Relaxed surfaces of Ag5Pt2H4 (P4/mmm)

Miller indices refer to the conventional cell with roughly a = 2.9 Å, c = 16.6 Å. A slab's termination, or an adsorbate's site, needn't be the most stable one. Unless it was free, the lattice is the bulk crystal's, which may come from another functional.

A (001) slab (5 Ag, 4 H and 2 Pt atoms), relaxed in r2SCAN+D4 with the first 3 atoms held:
11
Lattice="2.8837 0 0 0 2.8837 0 0 0 28.5973" pbc="T T F"
Ag 1.442 1.442 12.251
Ag 0 0 14.299
Ag 1.442 1.442 16.346
H 1.442 0 7.196
H 0 1.442 7.196
Pt 1.442 1.442 8.118
Ag 0 0 10.217
Ag 0 0 18.38
Pt 1.442 1.442 20.48
H 1.442 0 21.401
H 0 1.442 21.401
